Relaxed surfaces of Fe2GeS4 (Pnma)

Miller indices refer to the conventional cell with roughly a = 12.4 Å, b = 7.2 Å, c = 5.9 Å. A slab's termination, or an adsorbate's site, needn't be the most stable one. Unless it was free, the lattice is the bulk crystal's, which may come from another functional.

A (001) slab (16 Fe, 8 Ge and 32 S atoms, net moment 2.3 μB), relaxed in r2SCAN:
56
Lattice="7.1635 0 0 0 12.3601 0 0 0 25.9707" pbc="T T F"
S 5.031 1.549 6.31
Ge 1.711 5.015 7.331
Fe 5.258 3.018 7.894
Fe 4.172 0.582 8.106
S 1.703 6.998 8.566
S 0.088 10.346 8.556
S 3.817 10.646 8.55
S 1.977 1.081 8.663
S 7.132 4.026 8.718
S 3.493 4.155 8.719
S 5.324 7.382 8.784
Ge 1.836 11.323 9.455
Fe 7.038 6.201 9.869
Fe 3.551 6.304 9.881
Fe 5.568 9.574 9.911
Fe 1.763 2.844 10.238
Ge 5.282 1.041 10.36
S 1.741 5.07 11.287
S 7.04 2.016 11.525
S 5.322 5.257 11.525
S 7.079 8.244 11.498
S 3.554 8.258 11.499
S 3.643 2.067 11.649
S 5.403 11.396 11.56
S 1.839 11.249 11.696
Ge 5.303 7.275 12.49
Fe 1.746 9.026 12.946
Fe 3.607 0.004 13.018
Fe 5.328 3.335 13.025
Fe 0.026 12.356 12.952
Ge 1.721 5.085 13.481
S 5.421 1.111 14.275
S 0.061 10.293 14.322
S 1.821 0.964 14.41
S 1.74 7.103 14.446
S 3.458 10.344 14.446
S 3.497 4.116 14.472
S 7.136 4.102 14.472
S 5.323 7.29 14.683
Ge 1.7 11.319 15.611
Fe 5.345 9.516 15.732
Fe 1.986 2.786 16.06
Fe 7.132 6.057 16.09
Fe 3.456 6.159 16.102
Ge 5.418 1.038 16.516
S 1.742 4.978 17.186
S 7.074 8.205 17.252
S 3.55 8.334 17.252
S 5.559 11.279 17.308
S 0.236 1.714 17.421
S 3.67 2.014 17.415
S 5.285 5.362 17.405
Fe 0.591 11.778 17.865
Fe 1.676 9.342 18.077
Ge 5.292 7.346 18.64
S 1.449 10.812 19.661

A (121) slab (32 Fe, 16 Ge and 64 S atoms), relaxed in r2SCAN:
112
Lattice="13.7027 0 0 -5.1072 12.8529 0 0 0 27.6047" pbc="T T F"
S 2.954 12.042 8.062
S 3.212 8.314 8.209
Fe 1.926 10.052 8.165
S 5.566 2.145 8.282
S 5.086 5.589 8.43
Ge -4.672 12.762 8.382
S 0.478 6.208 8.671
S -2.342 12.745 8.814
Ge 6.737 7.284 8.921
Fe 2.915 6.144 9.044
S 2.349 3.646 9.059
S -0.046 10.022 9.233
Ge 6.975 0.741 9.282
Fe 3.955 10.244 9.448
Fe 0.107 3.936 9.639
Fe 6.419 4.085 9.554
S 8.761 10.739 9.604
S 11.325 4.202 9.674
S -2.7 8.123 9.667
Fe -2.683 10.583 9.721
S -0.452 1.588 9.824
Fe 3.534 1.873 9.792
Ge -0.492 7.869 9.786
S 8.407 2.26 10.127
Fe 10.846 1.77 10.319
S 7.831 5.725 10.336
S 5.79 8.924 10.388
S 5.502 12.224 10.552
S 5.737 0.119 11.055
S 5.125 3.399 11.322
S 3.045 6.555 11.312
S 2.773 10.18 11.493
Fe 7.364 10.571 11.526
Fe 0.451 10.65 11.72
Ge 11.634 4.483 11.832
S -2.036 10.808 11.912
S 2.459 1.633 12.031
S 0.196 4.467 11.984
S -0.102 8.066 12.012
Fe -2.591 8.443 12.113
Fe 0.037 2.005 12.162
Fe 6.937 1.964 12.157
Fe 4.421 8.414 12.303
Ge 4.255 11.68 12.313
Ge 4.369 5.139 12.472
S 8.663 8.695 12.504
S 11.271 2.378 12.583
Fe 8.11 6.132 12.637
S 8.378 12.422 12.825
S 10.604 6.151 12.867
Ge -3.103 12.49 12.896
Fe 1.209 6.321 13.07
S 5.821 6.649 13.245
S 8.406 0.487 13.422
S 8.081 3.806 13.393
S 5.564 10.292 13.478
S 0.478 10.984 14.127
S 3.068 4.617 14.211
S 2.743 7.936 14.183
S 5.328 1.774 14.359
Fe 9.94 2.101 14.535
S 0.545 2.272 14.738
Ge 9.145 8.786 14.709
S -2.336 8.854 14.78
Fe 3.039 2.291 14.968
S -0.122 6.045 15.021
Ge 6.78 3.284 15.132
S -2.621 12.581 15.101
Fe 6.728 0.009 15.302
Ge 1.787 9.595 15.292
Fe 11.112 6.418 15.443
Fe 4.212 6.459 15.448
Fe -5.07 12.833 15.492
S 11.252 0.357 15.593
S 10.953 3.956 15.62
S 8.69 6.79 15.574
S 8.078 10.468 15.693
Ge -0.485 3.94 15.772
Fe 5.591 10.625 15.885
Fe -1.323 10.704 16.078
S 3.269 11.096 16.111
S 8.104 1.868 16.292
S 6.024 5.024 16.283
S 5.412 8.304 16.55
S 0.54 9.052 17.052
S 0.252 12.352 17.217
S 3.319 2.698 17.268
Fe 0.303 6.653 17.286
S 2.743 6.162 17.477
Ge 11.641 0.554 17.819
Fe 7.615 6.55 17.813
S -2.102 6.835 17.78
S 0.147 0.3 17.938
S -0.176 4.221 17.931
Fe 8.725 10.693 17.884
Fe 11.042 4.487 17.966
S -2.719 10.536 18
Fe 4.73 4.338 18.051
Fe 2.087 11.032 18.157
Ge 4.175 7.681 18.323
S 6.088 11.253 18.371
S 8.8 4.776 18.546
Fe 8.234 2.279 18.561
Ge 4.412 1.139 18.683
S 8.384 8.531 18.791
S 10.671 2.215 18.933
S 6.063 2.833 19.174
Ge -2.988 8.513 19.223
S 5.583 6.278 19.322
S 7.937 0.109 19.396
Fe 4.116 11.223 19.44
S 3.088 9.233 19.542

A (011) slab (24 Fe, 12 Ge and 48 S atoms), relaxed in r2SCAN with the first 28 atoms held:
84
Lattice="9.2902 0 0 0 12.3601 0 0 0 26.928" pbc="T T F"
S 7.137 1.147 11.631
S 2.491 5.033 11.631
Fe 0 0 11.836
Fe 4.645 6.18 11.836
S 6.799 7.327 12.04
S 2.154 11.213 12.04
Fe 1.414 8.991 12.936
Fe 6.059 9.55 12.936
S 3.736 2.057 13.005
S 8.381 4.123 13.005
S 3.738 8.237 13.003
S 8.383 10.303 13.003
Ge 5.724 1.089 13.341
Ge 1.079 5.091 13.341
Fe 2.762 0 14.116
S 0.418 0.935 14.142
S 5.063 5.245 14.142
Fe 7.407 6.18 14.116
S 0.46 7.115 14.091
S 5.105 11.425 14.091
Ge 4.444 7.269 14.892
Ge 9.089 11.271 14.892
S 6.431 2.057 15.23
S 1.786 4.123 15.23
S 6.432 8.237 15.228
S 1.787 10.303 15.228
Fe 8.755 2.811 15.297
Fe 4.11 3.369 15.297
S 1.653 0.905 6.909
S 6.299 5.273 6.907
S 1.053 7.344 7.306
S 5.698 11.195 7.305
Fe 8.233 6.307 7.561
Fe 3.589 12.233 7.561
S 7.637 1.926 8.454
S 2.991 4.253 8.453
S 7.494 8.349 8.603
S 2.85 10.19 8.604
Ge 0.35 0.984 8.653
Ge 4.995 5.195 8.652
Fe 0.717 9.203 8.702
Fe 5.358 9.336 8.702
Fe 1.965 6.34 9.237
Fe 6.61 12.201 9.235
S 4.276 7.229 9.454
S 8.921 11.309 9.454
S 4.232 0.99 9.587
S 8.876 5.19 9.587
Ge 8.231 7.173 10.396
Ge 3.587 11.368 10.397
S 0.989 1.976 10.595
Fe 3.224 2.918 10.638
Fe 7.868 3.263 10.639
S 5.634 4.204 10.595
S 0.974 8.107 10.752
S 5.62 10.434 10.752
S 3.369 1.115 16.265
S 8.015 5.065 16.265
S 2.939 7.428 16.471
S 7.582 11.112 16.469
Fe 0.862 6.248 16.593
Fe 5.506 12.293 16.594
S 9.202 1.841 17.525
S 4.558 4.338 17.526
S 9.23 8.234 17.561
Fe 6.86 9.029 17.614
Fe 2.215 9.511 17.615
S 4.584 10.307 17.561
Ge 1.963 1.001 18.002
Ge 6.609 5.178 18.001
Fe 3.521 6.558 18.492
Fe 8.165 11.981 18.49
S 5.886 7.146 18.736
S 1.24 11.394 18.735
S 6.047 0.783 18.798
S 1.402 5.398 18.798
Fe 4.911 2.716 19.163
Fe 0.267 3.464 19.162
S 2.615 2.273 19.702
S 7.262 3.906 19.702
Ge 0.491 7.448 19.75
S 2.683 8.327 19.733
S 7.328 10.213 19.732
Ge 5.137 11.092 19.75
